Relaxed structures from a DFT study of SiMe3(NMe2) adsorbed on bare CoSi2(111), ending in a Si-Co-Si trilayer

They can include metastable forms and reference structures, such as a clean host or a free molecule. Learned potentials proposed many of the starting structures, and made any amorphous part.

A slab (C5Co27H15NSi55), relaxed in r2SCAN+rVV10 with the first 27 atoms held:
103
Lattice="11.2586 0 0 -5.6293 9.7502 0 0 0 29" pbc="T T F"
Si 0 0 5
Si 3.753 0 5
Si 7.506 0 5
Si -1.876 3.25 5
Si 1.876 3.25 5
Si 5.629 3.25 5
Si -3.753 6.5 5
Si 0 6.5 5
Si 3.753 6.5 5
Co 0 2.167 5.766
Co 3.753 2.167 5.766
Co 7.506 2.167 5.766
Co -1.876 5.417 5.766
Co 1.876 5.417 5.766
Co 5.629 5.417 5.766
Co -3.753 8.667 5.766
Co 0 8.667 5.766
Co 3.753 8.667 5.766
Si 1.876 1.083 6.532
Si 5.629 1.083 6.532
Si 9.382 1.083 6.532
Si 0 4.333 6.532
Si 3.753 4.333 6.532
Si 7.506 4.333 6.532
Si -1.876 7.583 6.532
Si 1.876 7.583 6.532
Si 5.629 7.583 6.532
Si 0 2.162 8.044
Si 3.759 2.167 8.042
Si 7.512 2.163 8.041
Si 1.886 5.419 8.042
Si 5.628 5.416 8.04
Si -3.756 8.66 8.044
Si 0.011 8.664 8.044
Si 3.757 8.66 8.036
Si -1.875 5.413 8.052
Co 1.878 1.08 8.835
Co 5.639 1.083 8.842
Co 9.384 1.075 8.837
Co 0.004 4.334 8.848
Co 3.757 4.332 8.845
Co 7.507 4.333 8.847
Co -1.872 7.576 8.846
Co 1.885 7.581 8.841
Co 5.629 7.576 8.838
Si 3.757 0 9.602
Si -1.874 3.247 9.598
Si 1.884 3.247 9.623
Si 5.63 3.248 9.632
Si -3.75 6.497 9.624
Si 0.006 6.499 9.623
Si 3.756 6.499 9.643
Si 1.883 9.743 9.636
Si 5.629 9.742 9.623
Si 1.886 1.079 11.123
Si 5.641 1.083 11.132
Si 9.385 1.078 11.126
Si 3.761 4.328 11.136
Si 1.886 7.573 11.132
Si 5.636 7.566 11.127
Si 0.008 4.336 11.158
Si 7.509 4.333 11.156
Si -1.866 7.572 11.152
Co 3.757 0 11.885
Co 1.884 3.244 11.916
Co 5.633 3.247 11.927
Co -1.872 3.273 11.886
Co -3.722 6.482 11.93
Co -0.008 6.487 11.928
Co 3.757 6.503 11.944
Co 1.893 9.739 11.934
Co 5.625 9.735 11.915
Si 0.009 2.144 12.505
Si 7.513 2.155 12.547
Si -3.761 8.662 12.517
Si 0.006 8.672 12.528
Si 3.755 2.16 12.58
Si 1.887 5.41 12.564
Si 5.626 5.421 12.566
Si 3.758 8.661 12.597
Si -1.858 5.437 12.782
H 7.65 4.058 14.559
H 0.016 4.231 14.711
H -1.945 8.672 14.693
H -1.397 3.161 14.784
N -1.86 5.225 14.844
H 0.885 7.068 14.919
C -0.959 4.079 15.172
C 8.011 4.835 15.235
H 7.348 5.696 15.161
H -3.342 8.025 15.559
C -2.262 8.175 15.61
C 0.508 6.821 15.911
Si -1.335 6.616 15.966
H -0.843 3.989 16.256
H 8.009 4.444 16.254
H 1.036 5.934 16.267
H -2.064 8.862 16.44
H 0.765 7.649 16.58
C -1.815 6.104 17.704
H -2.894 6.137 17.865
H -1.451 5.126 18.02
H -1.368 6.842 18.378

A slab (C5Co27H15NSi55), relaxed in r2SCAN+rVV10 with the first 27 atoms held:
103
Lattice="11.2586 0 0 -5.6293 9.7502 0 0 0 29" pbc="T T F"
Si 0 0 5
Si 3.753 0 5
Si 7.506 0 5
Si -1.876 3.25 5
Si 1.876 3.25 5
Si 5.629 3.25 5
Si -3.753 6.5 5
Si 0 6.5 5
Si 3.753 6.5 5
Co 0 2.167 5.766
Co 3.753 2.167 5.766
Co 7.506 2.167 5.766
Co -1.876 5.417 5.766
Co 1.876 5.417 5.766
Co 5.629 5.417 5.766
Co -3.753 8.667 5.766
Co 0 8.667 5.766
Co 3.753 8.667 5.766
Si 1.876 1.083 6.532
Si 5.629 1.083 6.532
Si 9.382 1.083 6.532
Si 0 4.333 6.532
Si 3.753 4.333 6.532
Si 7.506 4.333 6.532
Si -1.876 7.583 6.532
Si 1.876 7.583 6.532
Si 5.629 7.583 6.532
Si 0.004 2.161 8.036
Si 3.752 2.164 8.044
Si 7.517 2.161 8.044
Si -1.867 5.413 8.044
Si 1.879 5.413 8.041
Si 5.633 5.417 8.042
Si -3.753 8.669 8.042
Si 3.763 8.667 8.04
Si 0.007 8.663 8.052
Co 1.877 1.081 8.841
Co 5.635 1.076 8.845
Co 9.392 1.077 8.839
Co 0.007 4.326 8.837
Co 3.753 4.333 8.841
Co 7.514 4.331 8.835
Co -1.871 7.584 8.847
Co 1.885 7.583 8.848
Co 5.634 7.583 8.845
Si 0.006 -0.001 9.643
Si -1.867 3.242 9.624
Si 1.879 3.244 9.635
Si 5.633 3.25 9.601
Si -3.751 6.498 9.623
Si 0.006 6.498 9.6
Si 3.762 6.498 9.633
Si -1.873 9.749 9.622
Si 1.883 9.747 9.626
Si 1.885 1.074 11.131
Si 9.392 1.066 11.128
Si 0.016 4.33 11.127
Si 3.761 4.335 11.132
Si 7.516 4.33 11.122
Si 5.639 7.579 11.136
Si 5.636 1.073 11.152
Si -1.864 7.588 11.158
Si 1.894 7.583 11.155
Co 0.011 0.003 11.944
Co -1.856 3.236 11.916
Co 1.876 3.24 11.933
Co 5.641 3.251 11.884
Co -3.744 6.495 11.915
Co 0.012 6.525 11.889
Co 3.766 6.497 11.928
Co -1.854 9.739 11.926
Co 1.86 9.732 11.931
Si 3.757 2.173 12.528
Si 7.525 2.162 12.516
Si -1.874 5.396 12.507
Si 1.881 5.406 12.548
Si 0.006 2.162 12.597
Si 5.638 5.411 12.58
Si -3.753 8.662 12.563
Si 3.766 8.671 12.568
Si -0.011 8.689 12.783
H 1.721 7.295 14.562
H 5.721 2.183 14.696
H -1.904 7.511 14.712
H -0.504 6.423 14.787
N -0.015 8.481 14.846
H 2.882 0.567 14.915
C -0.931 7.347 15.174
C 1.367 8.075 15.239
H 2.04 8.928 15.168
H 7.12 1.52 15.547
C 6.042 1.68 15.608
C 3.262 0.348 15.913
Si 5.103 0.128 15.966
H -1.05 7.26 16.257
H 1.362 7.681 16.257
H -2.901 9.227 16.298
H 5.858 2.365 16.442
H 3.014 1.198 16.556
C -0.048 9.364 17.705
H 1.031 9.392 17.865
H -0.416 8.388 18.021
H 5.139 0.354 18.379

A slab (C5Co27H15NSi55), relaxed in r2SCAN+rVV10 with the first 27 atoms held:
103
Lattice="11.2586 0 0 -5.6293 9.7502 0 0 0 29" pbc="T T F"
Si 0 0 5
Si 3.753 0 5
Si 7.506 0 5
Si -1.876 3.25 5
Si 1.876 3.25 5
Si 5.629 3.25 5
Si -3.753 6.5 5
Si 0 6.5 5
Si 3.753 6.5 5
Co 0 2.167 5.766
Co 3.753 2.167 5.766
Co 7.506 2.167 5.766
Co -1.876 5.417 5.766
Co 1.876 5.417 5.766
Co 5.629 5.417 5.766
Co -3.753 8.667 5.766
Co 0 8.667 5.766
Co 3.753 8.667 5.766
Si 1.876 1.083 6.532
Si 5.629 1.083 6.532
Si 9.382 1.083 6.532
Si 0 4.333 6.532
Si 3.753 4.333 6.532
Si 7.506 4.333 6.532
Si -1.876 7.583 6.532
Si 1.876 7.583 6.532
Si 5.629 7.583 6.532
Si 0.007 2.166 8.036
Si 3.751 2.166 8.042
Si 7.513 2.161 8.044
Si -1.866 5.41 8.044
Si 1.881 5.408 8.04
Si 5.63 5.413 8.042
Si -3.752 8.669 8.044
Si 3.757 8.666 8.041
Si 0.006 8.662 8.052
Co 1.878 1.083 8.841
Co 5.631 1.078 8.847
Co 9.392 1.081 8.837
Co 0.01 4.329 8.839
Co 3.755 4.329 8.845
Co 7.512 4.327 8.836
Co -1.868 7.582 8.846
Co 1.88 7.576 8.848
Co 5.629 7.583 8.842
Si 0.006 0.001 9.635
Si -1.865 3.246 9.625
Si 1.879 3.245 9.643
Si 5.632 3.249 9.623
Si -3.751 6.496 9.602
Si 0.005 6.496 9.627
Si 3.758 6.493 9.633
Si -1.874 9.748 9.622
Si 1.881 9.746 9.6
Si 1.888 1.08 11.131
Si 9.392 1.071 11.127
Si 0.019 4.334 11.129
Si 3.761 4.327 11.136
Si 7.514 4.326 11.123
Si 5.631 7.576 11.132
Si 5.631 1.07 11.158
Si -1.865 7.582 11.152
Si 1.885 7.569 11.156
Co 0.007 0.006 11.933
Co -1.854 3.24 11.917
Co 1.878 3.239 11.943
Co 5.638 3.245 11.915
Co 0.006 6.524 11.933
Co 3.761 6.49 11.928
Co 7.511 6.489 11.885
Co -1.856 9.736 11.927
Co 1.86 9.726 11.889
Si 7.524 2.175 12.507
Si -1.864 5.403 12.521
Si -3.757 8.66 12.527
Si 3.763 8.668 12.549
Si 0.007 2.164 12.596
Si 3.757 2.17 12.562
Si 1.878 5.403 12.568
Si 5.638 5.412 12.58
Si -0.027 8.666 12.786
H 2.031 7.828 14.572
H 5.717 1.145 14.719
H -2.788 6.987 14.69
H 7.346 0.445 14.787
H 2.824 0.499 14.91
N 0.152 8.773 14.851
C 6.333 0.372 15.178
H 0.753 6.758 15.17
C 1.175 7.758 15.246
H -1.549 6.101 15.585
C -2.213 6.967 15.616
C 3.218 0.294 15.905
Si -1.32 8.546 15.969
H 6.357 0.518 16.261
H 3.722 1.193 16.266
H 1.513 7.95 16.265
H -2.92 6.809 16.438
H 2.367 0.106 16.567
C -0.645 8.39 17.712
H -0.138 7.439 17.879
H 0.021 9.194 18.027
H -1.511 8.414 18.38

A slab (C5Co27H15NSi55), relaxed in rev-vdW-DF2 with the first 27 atoms held:
103
Lattice="11.3464 0 0 -5.6732 9.8263 0 0 0 29.2262" pbc="T T F"
Si 0 0 5.039
Si 3.782 0 5.039
Si 7.564 0 5.039
Si -1.891 3.275 5.039
Si 1.891 3.275 5.039
Si 5.673 3.275 5.039
Si -3.782 6.551 5.039
Si 0 6.551 5.039
Si 3.782 6.551 5.039
Co 0 2.184 5.811
Co 3.782 2.184 5.811
Co 7.565 2.184 5.811
Co -1.891 5.459 5.811
Co 1.891 5.459 5.811
Co 5.673 5.459 5.811
Co -3.782 8.735 5.811
Co 0 8.735 5.811
Co 3.782 8.735 5.811
Si 1.891 1.091 6.583
Si 5.673 1.091 6.583
Si 9.455 1.091 6.583
Si 0 4.367 6.583
Si 3.782 4.367 6.583
Si 7.564 4.367 6.583
Si -1.891 7.642 6.583
Si 1.891 7.642 6.583
Si 5.673 7.642 6.583
Si 0.002 2.179 8.1
Si 3.781 2.181 8.105
Si 7.574 2.178 8.105
Si -1.882 5.457 8.105
Si 1.893 5.457 8.102
Si 5.676 5.46 8.105
Si -3.783 8.736 8.103
Si 0.007 8.731 8.113
Si 3.791 8.734 8.101
Co 1.891 1.09 8.915
Co 5.678 1.085 8.915
Co 9.461 1.084 8.915
Co 0.006 4.363 8.912
Co 3.78 4.367 8.914
Co 7.573 4.365 8.907
Co -1.886 7.644 8.916
Co 1.9 7.643 8.916
Co 5.677 7.644 8.917
Si 0.005 0 9.732
Si -1.882 3.267 9.713
Si 1.892 3.27 9.724
Si 5.677 3.276 9.693
Si -3.78 6.548 9.712
Si 3.79 6.549 9.722
Si 0.006 6.552 9.698
Si -1.888 9.825 9.716
Si 1.894 9.822 9.724
Si 1.902 1.081 11.229
Si 5.678 1.085 11.237
Si 9.456 1.07 11.227
Si 0.014 4.373 11.224
Si 3.789 4.37 11.226
Si 7.574 4.364 11.215
Si -1.882 7.647 11.242
Si 1.909 7.64 11.238
Si 5.681 7.638 11.23
Co 0.008 0.003 12.049
Co -1.871 3.26 12.02
Co 1.889 3.267 12.038
Co 5.685 3.279 11.992
Co -3.776 6.545 12.019
Co 3.795 6.548 12.033
Co 0.011 6.589 12.009
Co -1.863 9.812 12.042
Co 1.861 9.801 12.052
Si -1.888 5.441 12.649
Si 0.004 2.18 12.73
Si 3.787 2.191 12.67
Si 7.58 2.178 12.66
Si 1.892 5.452 12.692
Si 5.68 5.453 12.725
Si -3.781 8.728 12.702
Si 3.789 8.739 12.711
Si -0.02 8.757 12.938
H 5.774 2.126 14.823
H 1.703 7.332 14.755
H -0.517 6.467 14.934
H -1.927 7.562 14.923
H 2.922 0.542 15.033
N -0.029 8.53 15.063
H 2.04 8.989 15.322
C -0.938 7.384 15.366
C 1.363 8.133 15.431
H 7.161 1.499 15.749
C 6.073 1.663 15.774
C 3.269 0.346 16.057
Si 5.118 0.117 16.163
H -2.956 9.306 16.45
H -1.042 7.249 16.456
H 1.393 7.756 16.464
H 5.865 2.393 16.575
H 3.002 1.22 16.674
C -0.118 9.447 17.927
H 0.967 9.435 18.105
H -0.532 8.479 18.244
H 5.125 0.388 18.59

A slab (C5Co27H15NSi55), relaxed in vdW-DF2 with the first 27 atoms held:
103
Lattice="11.6053 0 0 -5.8027 10.0505 0 0 0 29.8932" pbc="T T F"
Si 0 0 5.154
Si 3.869 0 5.154
Si 7.737 0 5.154
Si -1.934 3.35 5.154
Si 1.934 3.35 5.154
Si 5.802 3.35 5.154
Si -3.869 6.7 5.154
Si 0 6.7 5.154
Si 3.869 6.7 5.154
Co 0 2.234 5.944
Co 3.869 2.234 5.944
Co 7.737 2.234 5.944
Co -1.934 5.584 5.944
Co 1.934 5.584 5.944
Co 5.802 5.584 5.944
Co -3.869 8.934 5.944
Co 0 8.934 5.944
Co 3.869 8.934 5.944
Si 1.934 1.116 6.733
Si 5.802 1.116 6.733
Si 9.671 1.116 6.733
Si 0 4.466 6.733
Si 3.869 4.466 6.733
Si 7.737 4.466 6.733
Si -1.934 7.817 6.733
Si 1.934 7.817 6.733
Si 5.802 7.817 6.733
Si 0.003 2.232 8.281
Si 3.873 2.23 8.283
Si 7.745 2.231 8.282
Si -1.926 5.582 8.28
Si 1.939 5.582 8.28
Si 5.808 5.582 8.283
Si -3.863 8.932 8.282
Si 0.007 8.929 8.284
Si 3.876 8.932 8.28
Co 1.937 1.115 9.124
Co 5.811 1.111 9.122
Co 9.676 1.113 9.126
Co 0.006 4.466 9.125
Co 3.872 4.464 9.125
Co 7.746 4.465 9.122
Co -1.928 7.815 9.123
Co 1.942 7.815 9.124
Co 5.809 7.816 9.126
Si -1.926 3.347 9.966
Si 1.938 3.348 9.969
Si 5.809 3.348 9.955
Si -3.863 6.698 9.964
Si 0.007 6.702 9.966
Si 3.875 6.698 9.966
Si -5.798 10.049 9.971
Si -1.928 10.048 9.96
Si 1.939 10.046 9.972
Si 1.946 1.112 11.5
Si 5.816 1.11 11.501
Si 9.68 1.106 11.501
Si 0.014 4.468 11.5
Si 3.881 4.463 11.501
Si 7.753 4.462 11.496
Si -1.921 7.814 11.502
Si 1.951 7.812 11.501
Si 5.816 7.812 11.501
Co -1.916 3.344 12.321
Co 1.94 3.346 12.326
Co 5.817 3.348 12.305
Co -3.857 6.694 12.319
Co 0.013 6.71 12.325
Co 3.883 6.696 12.321
Co -5.792 10.049 12.328
Co -1.919 10.046 12.317
Co 1.935 10.039 12.333
Si 3.875 2.238 13.034
Si 7.751 2.233 13.032
Si -1.928 5.579 13.035
Si 1.941 5.582 13.045
Si -3.864 8.928 13.041
Si 0.007 2.231 13.059
Si 5.81 5.58 13.054
Si -0.004 8.937 13.116
Si 3.876 8.934 13.052
H 5.999 1.693 15.47
H 1.842 7.595 15.59
H 3.164 0.142 15.682
H -0.317 6.574 15.651
H 2.082 9.258 16.135
H -1.748 7.477 16.156
N 0.066 8.586 16.196
C 1.524 8.341 16.324
C -0.688 7.319 16.36
C 6.139 1.502 16.536
H 7.214 1.452 16.73
C 3.376 0.103 16.753
H 5.75 2.37 17.078
Si -0.576 9.999 17.093
H 3 1.029 17.199
H -3 9.327 17.181
H 1.795 7.963 17.322
H -0.582 6.899 17.373
C -0.302 9.756 18.956
H 0.76 9.682 19.204
H -0.794 8.851 19.324
H 5.091 0.551 19.517
